Relaxed crystal structures

Ho2Rh3Ga5 (Ibam), relaxed in r2SCAN:
{"group": "Ibam", "cell": {"a": 9.751, "b": 12.743, "c": 5.616}, "sites": [["Ho", "8j", 0.2261, 0.3585, 0], ["Rh", "4a", 0, 0, 0.25], ["Rh", "8j", 0.0865, 0.6504, 0], ["Ga", "4b", 0.5, 0, 0.25], ["Ga", "8g", 0, 0.2022, 0.25], ["Ga", "8j", 0.178, 0.087, 0]]}

Sr2Rh3Ga9 (C2/c), relaxed in r2SCAN:
{"group": "C2/c", "cell": {"a": 13.168, "b": 7.537, "c": 10.871, "beta": 113.98}, "sites": [["Sr", "8f", 0.1677, 0.083, 0.2495], ["Rh", "4c", 0.25, 0.25, 0], ["Rh", "8f", 0.0855, 0.2432, 0.5003], ["Ga", "4e", 0, 0.3768, 0.25], ["Ga", "8f", 0.0607, 0.0924, 0.9312], ["Ga", "8f", 0.0988, 0.4191, 0.0562], ["Ga", "8f", 0.1012, 0.3163, 0.7486], ["Ga", "8f", 0.2227, 0.4205, 0.4331]]}

Ca2Rh3Ga9 (C2/c), relaxed in r2SCAN:
{"group": "C2/c", "cell": {"a": 12.978, "b": 7.45, "c": 10.624, "beta": 114.03}, "sites": [["Ca", "8f", 0.1678, 0.0826, 0.25], ["Rh", "4c", 0.25, 0.25, 0], ["Rh", "8f", 0.0865, 0.2416, 0.5005], ["Ga", "4e", 0, 0.3719, 0.25], ["Ga", "8f", 0.0593, 0.0888, 0.9277], ["Ga", "8f", 0.1017, 0.4177, 0.0627], ["Ga", "8f", 0.1035, 0.314, 0.7486], ["Ga", "8f", 0.223, 0.4193, 0.4287]]}

Dy3Rh2Ga9 (Immm), relaxed in r2SCAN:
{"group": "Immm", "cell": {"a": 4.218, "b": 9.39, "c": 12.362}, "sites": [["Dy", "2a", 0, 0, 0], ["Dy", "4i", 0, 0, 0.2994], ["Rh", "4h", 0, 0.177, 0.5], ["Ga", "2d", 0.5, 0, 0.5], ["Ga", "8l", 0, 0.2817, 0.1342], ["Ga", "8l", 0, 0.3641, 0.3462]]}

CaRhGa6 (P4/mmm), relaxed in r2SCAN:
{"group": "P4/mmm", "cell": {"a": 4.216, "c": 8.312}, "sites": [["Ca", "1a", 0, 0, 0], ["Rh", "1b", 0, 0, 0.5], ["Ga", "2h", 0.5, 0.5, 0.1456], ["Ga", "4i", 0, 0.5, 0.332]]}

Y3RhGa3 (Cmcm), relaxed in r2SCAN:
{"group": "Cmcm", "cell": {"a": 3.999, "b": 10.745, "c": 14.023}, "sites": [["Y", "8f", 0, 0.2941, 0.1086], ["Y", "4c", 0, 0.0076, 0.25], ["Rh", "4c", 0, 0.7182, 0.25], ["Ga", "8f", 0, 0.5811, 0.0951], ["Ga", "4a", 0, 0, 0]]}

LaRhGa3 (I4mm), relaxed in r2SCAN:
{"group": "I4mm", "cell": {"a": 4.336, "c": 10.526}, "sites": [["La", "2a", 0, 0, 0], ["Rh", "2a", 0, 0, 0.638], ["Ga", "2a", 0, 0, 0.4061], ["Ga", "4b", 0, 0.5, 0.253]]}

La2Rh3Ga9 (C2/c), relaxed in r2SCAN:
{"group": "C2/c", "cell": {"a": 13.264, "b": 7.609, "c": 10.66, "beta": 114.65}, "sites": [["La", "8f", 0.1677, 0.0827, 0.2498], ["Rh", "4c", 0.25, 0.25, 0], ["Rh", "8f", 0.0845, 0.2453, 0.5007], ["Ga", "4e", 0, 0.3762, 0.25], ["Ga", "8f", 0.0589, 0.0895, 0.925], ["Ga", "8f", 0.1008, 0.4176, 0.0578], ["Ga", "8f", 0.1019, 0.3176, 0.7488], ["Ga", "8f", 0.2216, 0.419, 0.4261]]}
